Relaxed structures from a DFT study of the reaction SiH4(g) → SiH3* + H* (dissociative adsorption; SiH3 goes to the P atom and H to the Ga atom) at the two atoms of one dimer (bare Ga and bare P) on clean GaP(001)-2×4 with mixed dimers

They can include metastable forms and reference structures, such as a clean host or a free molecule. Learned potentials proposed many of the starting structures, and made any amorphous part.

A slab (Ga50H28P50Si), relaxed in r2SCAN+rVV10 with the first 56 atoms held:
129
Lattice="15.3776 0 0 0 15.3776 0 0 0 25" pbc="T T F"
H 0.835 0 6
H 3.01 0 6
H 6.854 0 6
H 8.524 0 6
H 10.698 0 6
H 14.543 0 6
H 3.01 3.844 6
H 4.679 3.844 6
H 6.854 3.844 6
H 10.698 3.844 6
H 12.368 3.844 6
H 14.543 3.844 6
H 0.835 7.689 6
H 3.01 7.689 6
H 6.854 7.689 6
H 8.524 7.689 6
H 10.698 7.689 6
H 14.543 7.689 6
H 3.01 11.533 6
H 4.679 11.533 6
H 6.854 11.533 6
H 10.698 11.533 6
H 12.368 11.533 6
H 14.543 11.533 6
P 1.922 0 6.929
P 5.767 0 6.929
P 9.611 0 6.929
P 13.455 0 6.929
P 1.922 3.844 6.929
P 5.767 3.844 6.929
P 9.611 3.844 6.929
P 13.455 3.844 6.929
P 1.922 7.689 6.929
P 5.767 7.689 6.929
P 9.611 7.689 6.929
P 13.455 7.689 6.929
P 1.922 11.533 6.929
P 5.767 11.533 6.929
P 9.611 11.533 6.929
P 13.455 11.533 6.929
Ga 1.922 1.922 8.288
Ga 5.767 1.922 8.288
Ga 9.611 1.922 8.288
Ga 13.455 1.922 8.288
Ga 1.922 5.767 8.288
Ga 5.767 5.767 8.288
Ga 9.611 5.767 8.288
Ga 13.455 5.767 8.288
Ga 1.922 9.611 8.288
Ga 5.767 9.611 8.288
Ga 9.611 9.611 8.288
Ga 13.455 9.611 8.288
Ga 1.922 13.455 8.288
Ga 5.767 13.455 8.288
Ga 9.611 13.455 8.288
Ga 13.455 13.455 8.288
P 3.849 1.91 9.618
P 11.561 1.908 9.617
P 7.705 1.977 9.624
P 7.705 5.724 9.6
P 3.85 5.771 9.627
P 11.561 5.775 9.627
P 3.849 9.599 9.616
P 11.562 9.597 9.616
P 7.705 9.667 9.625
P 7.705 13.413 9.601
P 3.851 13.458 9.627
P 11.561 13.463 9.628
P 0.021 1.957 9.73
P 0.021 5.737 9.74
P 0.021 9.644 9.73
P 0.021 13.425 9.74
Ga 3.903 0.002 10.949
Ga 3.901 7.693 10.95
Ga 7.734 7.682 10.882
Ga 7.734 15.372 10.883
Ga 11.656 0.005 10.955
Ga 3.912 3.832 10.991
Ga 11.529 3.832 10.985
Ga 7.765 3.87 11.024
Ga 11.659 7.696 10.954
Ga 3.912 11.517 10.992
Ga 11.529 11.518 10.985
Ga 7.765 11.559 11.026
Ga 0.042 0.008 11.12
Ga 0.042 7.696 11.123
Ga 0.082 3.841 11.196
Ga 0.081 11.528 11.195
P 5.833 7.646 12.218
P 9.679 7.65 12.178
P 5.835 15.334 12.224
P 9.676 15.337 12.184
P 5.857 3.875 12.367
P 9.629 3.877 12.402
P 5.856 11.56 12.369
P 9.63 11.563 12.404
P 2.058 0.036 12.507
P 13.396 3.817 12.526
P 2.058 7.723 12.509
P 13.397 11.501 12.524
P 13.456 0.036 12.554
P 2.088 3.819 12.577
P 13.456 7.723 12.555
P 2.087 11.502 12.576
Ga 3.124 5.799 13.407
Ga 12.377 5.787 13.403
Ga 3.112 13.485 13.397
Ga 12.387 13.474 13.394
Ga 3.252 1.897 13.536
Ga 12.245 1.908 13.538
Ga 3.258 9.581 13.541
Ga 12.241 9.591 13.54
Ga 9.561 1.837 13.608
Ga 5.932 1.853 13.612
Ga 5.944 9.535 13.611
Ga 9.553 9.52 13.607
Ga 5.642 5.823 13.787
Ga 9.86 5.847 13.778
Ga 5.62 13.503 13.795
Ga 9.88 13.525 13.788
Ga 7.747 14.471 14.713
Ga 7.751 6.769 14.776
P 7.749 1.432 15.107
P 7.751 9.128 15.121
H 7.756 6.296 16.876
H 8.961 4.201 17.011
H 6.521 4.24 17.186
Si 7.782 4.932 17.518
H 7.891 5.161 18.979

A slab (Ga50H28P50Si), relaxed in r2SCAN+rVV10 with the first 56 atoms held:
129
Lattice="15.3776 0 0 0 15.3776 0 0 0 25" pbc="T T F"
H 0.835 0 6
H 3.01 0 6
H 6.854 0 6
H 8.524 0 6
H 10.698 0 6
H 14.543 0 6
H 3.01 3.844 6
H 4.679 3.844 6
H 6.854 3.844 6
H 10.698 3.844 6
H 12.368 3.844 6
H 14.543 3.844 6
H 0.835 7.689 6
H 3.01 7.689 6
H 6.854 7.689 6
H 8.524 7.689 6
H 10.698 7.689 6
H 14.543 7.689 6
H 3.01 11.533 6
H 4.679 11.533 6
H 6.854 11.533 6
H 10.698 11.533 6
H 12.368 11.533 6
H 14.543 11.533 6
P 1.922 0 6.929
P 5.767 0 6.929
P 9.611 0 6.929
P 13.455 0 6.929
P 1.922 3.844 6.929
P 5.767 3.844 6.929
P 9.611 3.844 6.929
P 13.455 3.844 6.929
P 1.922 7.689 6.929
P 5.767 7.689 6.929
P 9.611 7.689 6.929
P 13.455 7.689 6.929
P 1.922 11.533 6.929
P 5.767 11.533 6.929
P 9.611 11.533 6.929
P 13.455 11.533 6.929
Ga 1.922 1.922 8.288
Ga 5.767 1.922 8.288
Ga 9.611 1.922 8.288
Ga 13.455 1.922 8.288
Ga 1.922 5.767 8.288
Ga 5.767 5.767 8.288
Ga 9.611 5.767 8.288
Ga 13.455 5.767 8.288
Ga 1.922 9.611 8.288
Ga 5.767 9.611 8.288
Ga 9.611 9.611 8.288
Ga 13.455 9.611 8.288
Ga 1.922 13.455 8.288
Ga 5.767 13.455 8.288
Ga 9.611 13.455 8.288
Ga 13.455 13.455 8.288
P 3.85 1.911 9.618
P 11.561 1.909 9.617
P 7.705 1.977 9.625
P 7.704 5.724 9.6
P 3.85 5.772 9.627
P 11.561 5.776 9.627
P 3.849 9.6 9.616
P 11.562 9.598 9.616
P 7.705 9.666 9.626
P 7.704 13.412 9.601
P 3.851 13.459 9.628
P 11.561 13.463 9.628
P 0.021 1.957 9.73
P 0.021 5.737 9.74
P 0.021 9.644 9.73
P 0.021 13.425 9.74
Ga 3.905 0.003 10.949
Ga 3.901 7.694 10.949
Ga 7.735 7.681 10.885
Ga 7.735 15.371 10.884
Ga 11.656 0.006 10.954
Ga 3.911 3.832 10.991
Ga 11.529 3.833 10.985
Ga 7.765 3.87 11.024
Ga 11.659 7.695 10.954
Ga 3.913 11.518 10.993
Ga 11.528 11.52 10.986
Ga 7.765 11.558 11.027
Ga 0.042 0.008 11.121
Ga 0.041 7.696 11.123
Ga 0.08 3.841 11.196
Ga 0.081 11.528 11.195
P 5.831 7.644 12.219
P 9.681 7.646 12.179
P 5.835 15.333 12.224
P 9.678 15.336 12.184
P 5.856 3.875 12.367
P 9.63 3.878 12.401
P 5.856 11.56 12.371
P 9.63 11.563 12.405
P 2.058 0.037 12.507
P 13.395 3.817 12.525
P 2.058 7.724 12.508
P 13.397 11.502 12.525
P 13.456 0.036 12.554
P 2.087 3.818 12.576
P 13.455 7.722 12.555
P 2.087 11.503 12.576
Ga 3.119 5.798 13.405
Ga 12.376 5.787 13.407
Ga 3.113 13.487 13.398
Ga 12.386 13.475 13.397
Ga 3.254 1.897 13.536
Ga 12.244 1.907 13.537
Ga 3.256 9.581 13.54
Ga 12.243 9.591 13.538
Ga 9.56 1.837 13.605
Ga 5.936 1.853 13.611
Ga 5.942 9.534 13.611
Ga 9.557 9.519 13.604
Ga 5.633 5.821 13.788
Ga 9.858 5.843 13.783
Ga 5.621 13.503 13.799
Ga 9.877 13.526 13.791
Ga 7.746 14.475 14.717
Ga 7.742 6.75 14.78
P 7.75 1.44 15.109
P 7.752 9.119 15.11
H 7.645 6.189 16.774
H 9.598 7.438 17.525
Si 8.333 6.814 17.964
H 7.411 7.801 18.56
H 8.601 5.701 18.905

A slab (Ga50H28P50Si), relaxed in r2SCAN+rVV10 with the first 56 atoms held:
129
Lattice="15.3776 0 0 0 15.3776 0 0 0 25" pbc="T T F"
H 0.835 0 6
H 3.01 0 6
H 6.854 0 6
H 8.524 0 6
H 10.698 0 6
H 14.543 0 6
H 3.01 3.844 6
H 4.679 3.844 6
H 6.854 3.844 6
H 10.698 3.844 6
H 12.368 3.844 6
H 14.543 3.844 6
H 0.835 7.689 6
H 3.01 7.689 6
H 6.854 7.689 6
H 8.524 7.689 6
H 10.698 7.689 6
H 14.543 7.689 6
H 3.01 11.533 6
H 4.679 11.533 6
H 6.854 11.533 6
H 10.698 11.533 6
H 12.368 11.533 6
H 14.543 11.533 6
P 1.922 0 6.929
P 5.767 0 6.929
P 9.611 0 6.929
P 13.455 0 6.929
P 1.922 3.844 6.929
P 5.767 3.844 6.929
P 9.611 3.844 6.929
P 13.455 3.844 6.929
P 1.922 7.689 6.929
P 5.767 7.689 6.929
P 9.611 7.689 6.929
P 13.455 7.689 6.929
P 1.922 11.533 6.929
P 5.767 11.533 6.929
P 9.611 11.533 6.929
P 13.455 11.533 6.929
Ga 1.922 1.922 8.288
Ga 5.767 1.922 8.288
Ga 9.611 1.922 8.288
Ga 13.455 1.922 8.288
Ga 1.922 5.767 8.288
Ga 5.767 5.767 8.288
Ga 9.611 5.767 8.288
Ga 13.455 5.767 8.288
Ga 1.922 9.611 8.288
Ga 5.767 9.611 8.288
Ga 9.611 9.611 8.288
Ga 13.455 9.611 8.288
Ga 1.922 13.455 8.288
Ga 5.767 13.455 8.288
Ga 9.611 13.455 8.288
Ga 13.455 13.455 8.288
P 3.85 1.91 9.618
P 11.561 1.909 9.617
P 7.705 1.978 9.625
P 7.705 5.724 9.6
P 3.85 5.77 9.627
P 11.561 5.774 9.627
P 3.85 9.599 9.617
P 11.561 9.597 9.618
P 7.705 9.667 9.625
P 7.704 13.414 9.6
P 3.85 13.459 9.627
P 11.561 13.464 9.627
P 0.021 1.957 9.73
P 0.021 5.737 9.74
P 0.021 9.645 9.73
P 0.021 13.426 9.739
Ga 3.903 0.003 10.95
Ga 3.903 7.692 10.948
Ga 7.734 7.683 10.883
Ga 7.734 15.371 10.885
Ga 11.657 0.006 10.954
Ga 3.911 3.83 10.992
Ga 11.53 3.832 10.985
Ga 7.764 3.87 11.026
Ga 11.658 7.693 10.955
Ga 3.912 11.52 10.992
Ga 11.529 11.521 10.985
Ga 7.764 11.561 11.026
Ga 0.043 0.009 11.121
Ga 0.041 7.697 11.122
Ga 0.08 3.841 11.196
Ga 0.082 11.53 11.194
P 5.834 7.643 12.222
P 9.678 7.647 12.183
P 5.835 15.332 12.224
P 9.678 15.336 12.184
P 5.856 3.874 12.369
P 9.63 3.875 12.401
P 5.856 11.564 12.369
P 9.629 11.568 12.402
P 2.059 0.037 12.507
P 13.396 3.816 12.526
P 2.058 7.727 12.507
P 13.399 11.506 12.522
P 13.456 0.039 12.553
P 2.086 3.816 12.576
P 13.456 7.726 12.556
P 2.087 11.505 12.576
Ga 3.112 5.799 13.399
Ga 12.384 5.788 13.404
Ga 3.114 13.487 13.402
Ga 12.388 13.478 13.396
Ga 3.255 1.895 13.542
Ga 12.243 1.907 13.541
Ga 3.254 9.584 13.54
Ga 12.242 9.599 13.534
Ga 9.558 1.835 13.606
Ga 5.938 1.85 13.612
Ga 5.934 9.539 13.609
Ga 9.565 9.527 13.602
Ga 5.618 5.815 13.799
Ga 9.873 5.835 13.789
Ga 5.624 13.505 13.801
Ga 9.881 13.527 13.792
Ga 7.745 6.783 14.715
Ga 7.751 14.474 14.721
P 7.751 1.439 15.109
P 7.751 9.125 15.102
H 10.752 7.875 16.384
H 10.359 10.1 17.268
Si 10.529 8.67 17.618
H 9.331 8.166 18.327
H 11.719 8.518 18.495
